Relaxed structures: Fm-3m Au(100) on Imma Zn2SnO4(001) [spinel (100)]

9 cells of Au(100) on 2 of Zn2SnO4(001), with [01-1] along [110]; the film is strained by +1.1% and −3.0% in the plane and +1.5% along its normal. The learned potential PET-MAD placed the film on the substrate, for up to three pairs of terminations. DFT then relaxed up to 6 Å on each side of the interface, with the rest of the substrate held and the rest of the film rigid, and the same atoms of each slab alone.

The interface (Au54O96Sn24Zn48), relaxed in r2SCAN+rVV10:
222
Lattice="5.9844 6.236 0 -5.9844 6.236 0 0 0 50.4" pbc="T T F"
O -1.321 1.557 6.819
O 1.316 1.557 6.82
O -1.34 4.676 6.754
O 1.336 4.676 6.757
O -1.321 7.793 6.819
O 1.316 7.793 6.82
O -1.34 10.912 6.754
O 1.336 10.912 6.757
Sn -0.002 3.121 6.966
Sn -0.002 6.23 6.966
Sn -0.002 9.357 6.966
Sn -0.001 12.466 6.966
Zn -2.993 4.674 7.934
Zn 2.992 4.674 7.934
O -0.005 0.104 8.973
O -0.004 3.012 8.973
O -0.005 6.34 8.973
Zn -4.465 7.793 8.966
Zn -1.53 7.794 8.961
Zn 1.52 7.793 8.966
Zn 4.455 7.794 8.961
O -0.004 9.248 8.973
O -2.996 6.318 9.087
O 2.989 6.318 9.087
O -2.996 9.268 9.088
O 2.988 9.268 9.088
Zn 0 4.676 9.999
Zn -0.001 10.912 9.999
Sn -2.992 3.117 11.138
Sn -2.993 6.235 11.138
Sn 2.992 6.235 11.138
O -4.384 7.794 11.133
O -1.602 7.793 11.134
O 1.601 7.794 11.133
O 4.383 7.793 11.134
Sn -2.992 9.353 11.138
O -4.382 4.675 11.179
O -1.604 4.677 11.179
O 1.602 4.675 11.179
O 4.38 4.677 11.179
Zn 0 1.559 12.362
Zn 0 7.795 12.362
O -2.992 3.224 13.178
O 2.992 3.224 13.178
O -2.992 6.13 13.178
O 2.992 6.13 13.178
Zn -4.488 4.677 13.305
Zn -1.496 4.677 13.305
Zn 1.496 4.677 13.305
Zn 4.488 4.677 13.305
O 0 3.224 13.432
O 0 6.13 13.432
O 0 9.46 13.432
O 0 12.366 13.432
Zn -2.992 7.795 14.248
Zn 2.992 7.795 14.248
Sn 0 0 15.47
O -1.399 1.559 15.476
O 1.399 1.559 15.476
Sn 0 3.118 15.47
O -1.399 4.677 15.464
O 1.399 4.677 15.464
Sn 0 6.236 15.47
O -1.399 7.795 15.476
O 1.399 7.795 15.476
Sn 0 9.354 15.47
O -1.399 10.913 15.464
O 1.399 10.913 15.464
Zn -2.992 4.677 16.692
Zn 2.992 4.677 16.692
O 0 0.106 17.508
O 0 3.013 17.508
O 0 6.341 17.508
O 0 9.248 17.508
Zn -1.496 1.559 17.635
Zn 1.496 1.559 17.635
Zn -1.496 7.795 17.635
Zn 1.496 7.795 17.635
O -2.992 6.341 17.762
O 2.992 6.341 17.762
O -2.992 9.248 17.762
O 2.992 9.248 17.762
Zn 0 4.677 18.578
Zn 0 10.913 18.578
Sn -2.992 3.118 19.8
Sn 2.992 3.118 19.8
O -4.391 4.677 19.806
O -1.593 4.677 19.806
O 1.593 4.677 19.806
O 4.391 4.677 19.806
Sn -2.992 6.236 19.8
Sn 2.992 6.236 19.8
O -4.391 7.795 19.794
O -1.593 7.795 19.794
O 1.593 7.795 19.794
O 4.391 7.795 19.794
Zn 0 1.559 21.022
Zn 0 7.795 21.022
O -2.992 3.224 21.838
O 2.992 3.224 21.838
O -2.992 6.13 21.838
O 2.992 6.13 21.838
Zn -4.488 4.677 21.965
Zn -1.496 4.677 21.965
Zn 1.496 4.677 21.965
Zn 4.488 4.677 21.965
O 0 3.224 22.092
O 0 6.13 22.092
O 0 9.46 22.092
O 0 12.366 22.092
Zn -2.992 7.795 22.908
Zn 2.992 7.795 22.908
Sn 0 0 24.13
O -1.399 1.559 24.135
O 1.399 1.559 24.135
Sn 0 3.118 24.13
O -1.399 4.677 24.124
O 1.399 4.677 24.124
Sn 0 6.236 24.13
O -1.399 7.795 24.135
O 1.399 7.795 24.135
Sn 0 9.354 24.13
O -1.399 10.913 24.124
O 1.399 10.913 24.124
Zn -2.992 4.677 25.351
Zn 2.992 4.677 25.351
O 0.002 0.11 26.164
O 0.002 3.007 26.165
O 0.002 6.339 26.166
O 0.002 9.248 26.166
Zn -4.477 7.795 26.281
Zn -1.479 7.793 26.3
Zn 1.485 7.792 26.301
Zn 4.481 7.794 26.284
O -2.977 6.344 26.408
O 2.981 6.341 26.412
O -2.974 9.246 26.41
O 2.978 9.245 26.409
Zn 0.005 4.671 27.232
Zn 0.004 10.917 27.228
O -1.592 4.668 28.446
Sn -2.962 6.227 28.435
Sn 2.97 6.225 28.441
O -4.35 7.794 28.428
O 4.359 7.793 28.431
Sn -2.958 9.36 28.437
Sn 2.966 9.361 28.435
O -4.393 4.689 28.458
O 1.599 4.665 28.454
O 4.402 4.685 28.459
O -1.577 7.792 28.497
O 1.586 7.791 28.496
Zn 0.011 1.566 29.598
Zn 0.011 7.783 29.87
O -2.95 3.26 30.472
O 2.956 3.252 30.477
O -3.031 6.097 30.48
O 3.057 6.098 30.482
Zn -1.374 4.632 30.606
Zn 1.379 4.611 30.613
Zn -1.373 10.95 30.613
Zn 1.385 10.956 30.616
O -0.012 3.147 30.728
O 0.011 6.049 30.798
O 0.006 9.527 30.792
O 0.006 12.458 30.766
Zn -3.464 7.785 31.338
Zn 3.55 7.796 31.289
Au 0.152 1.337 32.916
Au 0.106 5.598 33.114
Au 0.108 9.712 33.095
Au -1.871 3.43 33.191
Au 2.115 3.472 33.207
Au -3.803 5.549 33.209
Au 4.047 5.583 33.217
Au -1.838 7.645 33.316
Au 2.053 7.64 33.335
Au 0.115 3.453 35.16
Au -1.83 5.521 35.238
Au 2.057 5.527 35.243
Au -3.926 7.628 35.214
Au 4.163 7.629 35.221
Au -1.848 9.748 35.234
Au 2.081 9.744 35.228
Au 0.119 11.795 35.151
Au 0.106 7.651 35.302
Au 0.119 1.394 37.281
Au -1.876 3.471 37.278
Au 2.108 3.474 37.277
Au 0.114 5.548 37.317
Au -3.874 5.555 37.274
Au 4.107 5.558 37.277
Au -1.908 7.636 37.281
Au 2.133 7.636 37.278
Au 0.117 9.725 37.31
Au 0.115 3.476 39.349
Au -1.879 5.554 39.349
Au 2.11 5.554 39.349
Au -3.874 7.633 39.349
Au 0.116 7.633 39.349
Au 4.105 7.633 39.349
Au -1.879 9.712 39.349
Au 2.11 9.712 39.349
Au 0.115 11.79 39.349
Au 0.112 1.389 41.452
Au -1.883 3.468 41.452
Au 2.107 3.468 41.452
Au -3.878 5.546 41.452
Au 0.112 5.546 41.452
Au 4.102 5.546 41.452
Au -1.883 7.625 41.452
Au 2.107 7.625 41.452
Au 0.112 9.704 41.452
Au 0.113 3.469 43.532
Au -1.882 5.547 43.532
Au 2.107 5.547 43.532
Au -3.877 7.626 43.532
Au 0.113 7.626 43.532
Au 4.102 7.626 43.532
Au -1.882 9.705 43.532
Au 2.107 9.705 43.532
Au 0.113 11.783 43.532

The strained slab of Fm-3m Au(100) alone (Au54), relaxed in r2SCAN+rVV10:
54
Lattice="5.9844 6.236 0 -5.9844 6.236 0 0 0 24" pbc="T T F"
Au 0.13 1.393 6.919
Au -1.865 3.472 6.919
Au 2.125 3.472 6.919
Au -3.86 5.55 6.919
Au 0.13 5.55 6.919
Au 4.12 5.55 6.919
Au -1.865 7.629 6.919
Au 2.125 7.629 6.919
Au 0.13 9.708 6.919
Au 0.13 3.472 8.934
Au -1.865 5.551 8.934
Au 2.125 5.551 8.934
Au -3.86 7.629 8.934
Au 0.13 7.629 8.934
Au 4.12 7.629 8.934
Au -1.865 9.708 8.934
Au 2.125 9.708 8.934
Au 0.13 11.787 8.934
Au 0.13 1.394 10.987
Au -1.865 3.473 10.987
Au 2.125 3.473 10.987
Au -3.859 5.551 10.987
Au 0.13 5.551 10.987
Au 4.12 5.551 10.987
Au -1.865 7.63 10.987
Au 2.125 7.63 10.987
Au 0.13 9.709 10.987
Au 0.131 3.473 13.045
Au -1.864 5.551 13.045
Au 2.126 5.551 13.045
Au -3.859 7.63 13.045
Au 0.131 7.63 13.045
Au 4.12 7.63 13.045
Au -1.864 9.709 13.045
Au 2.126 9.709 13.045
Au 0.131 11.787 13.045
Au 0.127 1.386 15.148
Au -1.867 3.465 15.148
Au 2.122 3.465 15.148
Au -3.862 5.544 15.148
Au 0.127 5.544 15.148
Au 4.117 5.544 15.148
Au -1.867 7.622 15.148
Au 2.122 7.622 15.148
Au 0.127 9.701 15.148
Au 0.128 3.466 17.227
Au -1.867 5.545 17.227
Au 2.123 5.545 17.227
Au -3.862 7.623 17.227
Au 0.128 7.623 17.227
Au 4.117 7.623 17.227
Au -1.867 9.702 17.227
Au 2.123 9.702 17.227
Au 0.128 11.78 17.227

The interface (Au54O96Sn24Zn48), relaxed in r2SCAN+rVV10:
222
Lattice="5.9844 6.236 0 -5.9844 6.236 0 0 0 50.4" pbc="T T F"
Zn -3.006 4.676 6.636
Zn 2.978 4.676 6.636
O -0.004 0.123 6.885
O -0.002 2.992 6.886
O -0.004 6.359 6.885
O -0.002 9.228 6.886
Zn -1.316 1.558 7.021
Zn 1.309 1.557 7.028
Zn -1.316 7.794 7.021
Zn 1.309 7.793 7.028
O -2.995 6.438 7.075
O 2.989 6.438 7.075
O -2.995 9.149 7.073
O 2.989 9.149 7.073
Zn -0.003 4.676 7.751
Zn -0.003 10.912 7.751
O -4.354 4.675 9.111
O -1.631 4.677 9.114
O 1.63 4.675 9.111
O 4.353 4.677 9.114
Sn -2.993 6.254 9.185
Sn 2.992 6.254 9.185
O -4.377 7.794 9.187
O -1.608 7.794 9.188
O 1.607 7.794 9.187
O 4.376 7.794 9.188
Sn -2.992 9.334 9.184
Sn 2.992 9.334 9.184
Zn 0.001 1.558 10.385
Zn 0.001 7.794 10.385
O -2.993 3.232 11.217
O 2.992 3.232 11.217
O -2.993 6.123 11.217
O 2.992 6.123 11.217
Zn -4.488 4.677 11.312
Zn -1.496 4.677 11.312
Zn 1.496 4.677 11.312
Zn 4.488 4.677 11.312
O 0 3.224 11.438
O 0 6.13 11.438
O 0 9.46 11.438
O 0 12.366 11.438
Zn -2.992 7.795 12.255
Zn 2.992 7.795 12.255
Sn 0 0 13.476
O -1.399 1.559 13.482
O 1.399 1.559 13.482
Sn 0 3.118 13.476
O -1.399 4.677 13.471
O 1.399 4.677 13.471
Sn 0 6.236 13.476
O -1.399 7.795 13.482
O 1.399 7.795 13.482
Sn 0 9.354 13.476
O -1.399 10.913 13.471
O 1.399 10.913 13.471
Zn -2.992 4.677 14.698
Zn 2.992 4.677 14.698
O 0 0.106 15.515
O 0 3.013 15.515
O 0 6.341 15.515
O 0 9.248 15.515
Zn -1.496 1.559 15.641
Zn 1.496 1.559 15.641
Zn -1.496 7.795 15.641
Zn 1.496 7.795 15.641
O -2.992 6.341 15.768
O 2.992 6.341 15.768
O -2.992 9.248 15.768
O 2.992 9.248 15.768
Zn 0 4.677 16.584
Zn 0 10.913 16.584
Sn -2.992 3.118 17.806
Sn 2.992 3.118 17.806
O -4.391 4.677 17.812
O -1.593 4.677 17.812
O 1.593 4.677 17.812
O 4.391 4.677 17.812
Sn -2.992 6.236 17.806
Sn 2.992 6.236 17.806
O -4.391 7.795 17.801
O -1.593 7.795 17.801
O 1.593 7.795 17.801
O 4.391 7.795 17.801
Zn 0 1.559 19.028
Zn 0 7.795 19.028
O -2.992 3.224 19.844
O 2.992 3.224 19.844
O -2.992 6.13 19.844
O 2.992 6.13 19.844
Zn -4.488 4.677 19.971
Zn -1.496 4.677 19.971
Zn 1.496 4.677 19.971
Zn 4.488 4.677 19.971
O 0 3.224 20.098
O 0 6.13 20.098
O 0 9.46 20.098
O 0 12.366 20.098
Zn -2.992 7.795 20.914
Zn 2.992 7.795 20.914
Sn 0 0 22.136
O -1.399 1.559 22.142
O 1.399 1.559 22.142
Sn 0 3.118 22.136
O -1.399 4.677 22.13
O 1.399 4.677 22.13
Sn 0 6.236 22.136
O -1.399 7.795 22.142
O 1.399 7.795 22.142
Sn 0 9.354 22.136
O -1.399 10.913 22.13
O 1.399 10.913 22.13
Zn -2.992 4.677 23.358
Zn 2.992 4.677 23.358
O 0 0.106 24.174
O 0 3.013 24.174
O 0 6.341 24.174
O 0 9.248 24.174
Zn -1.496 1.559 24.301
Zn 1.496 1.559 24.301
Zn -1.496 7.795 24.301
Zn 1.496 7.795 24.301
O -2.992 6.341 24.428
O 2.992 6.341 24.428
O -2.992 9.248 24.428
O 2.992 9.248 24.428
Zn 0 4.677 25.244
Zn 0 10.913 25.244
O -4.384 7.799 26.444
O -1.6 7.797 26.444
O 1.599 7.791 26.445
O 4.384 7.793 26.443
Sn -2.989 3.117 26.461
Sn 2.99 3.122 26.462
O -4.383 4.676 26.469
O -1.595 4.677 26.477
O 1.591 4.678 26.475
O 4.385 4.678 26.467
Sn -2.989 6.236 26.461
Sn 2.989 6.233 26.462
Zn -0.001 1.576 27.645
Zn -0.001 7.779 27.648
O -2.989 3.204 28.497
O 2.985 3.234 28.5
O -2.987 6.147 28.497
O 2.983 6.123 28.501
Zn -4.473 4.673 28.615
Zn 4.482 4.679 28.625
O -0.006 3.227 28.732
Zn -1.525 4.676 28.655
Zn 1.496 4.679 28.651
O -0.007 6.131 28.741
O -0.006 9.448 28.683
O -0.002 12.375 28.674
Zn -2.988 7.814 29.574
Zn 2.993 7.777 29.581
Sn -5.942 6.239 30.693
Sn 0.032 9.355 30.703
O 1.382 10.91 30.716
O -1.377 1.502 30.78
O 1.38 1.576 30.767
Sn -0.04 3.099 30.754
O -1.393 4.67 30.806
Sn -0.047 6.253 30.762
O 1.375 7.782 30.783
O -1.385 7.853 30.791
O -1.313 10.922 30.785
O 1.301 4.678 30.851
Au -2.62 4.599 33.165
Au 1.527 4.579 33.275
Au -4.651 6.656 33.305
Au -2.596 8.648 33.33
Au 1.369 8.738 33.302
Au -0.698 10.8 33.323
Au -0.594 2.55 33.402
Au -0.578 6.622 33.421
Au 3.398 6.728 33.354
Au -2.628 6.613 35.345
Au 3.362 8.788 35.347
Au 1.387 10.813 35.274
Au 1.417 2.511 35.36
Au -0.597 4.58 35.362
Au 3.374 4.575 35.371
Au 1.422 6.653 35.376
Au 5.37 6.656 35.379
Au -0.613 8.742 35.374
Au -0.605 2.506 37.409
Au -2.617 4.581 37.413
Au 1.388 4.58 37.43
Au -4.604 6.653 37.41
Au -0.607 6.657 37.408
Au 3.386 6.669 37.432
Au -2.602 8.728 37.428
Au 1.381 8.746 37.412
Au -0.601 10.816 37.413
Au 1.385 2.501 39.481
Au -0.609 4.58 39.481
Au 3.38 4.58 39.481
Au -2.604 6.658 39.481
Au 1.385 6.658 39.481
Au 5.375 6.658 39.481
Au -0.609 8.737 39.481
Au 3.38 8.737 39.481
Au 1.385 10.816 39.481
Au -0.613 2.493 41.583
Au -2.608 4.572 41.583
Au 1.382 4.572 41.583
Au -4.603 6.651 41.583
Au -0.613 6.651 41.583
Au 3.377 6.651 41.583
Au -2.608 8.729 41.583
Au 1.382 8.729 41.583
Au -0.613 10.808 41.583
Au 1.382 2.494 43.663
Au -0.612 4.573 43.663
Au 3.377 4.573 43.663
Au -2.607 6.652 43.663
Au 1.382 6.652 43.663
Au 5.372 6.652 43.663
Au -0.612 8.73 43.663
Au 3.377 8.73 43.663
Au 1.382 10.809 43.663
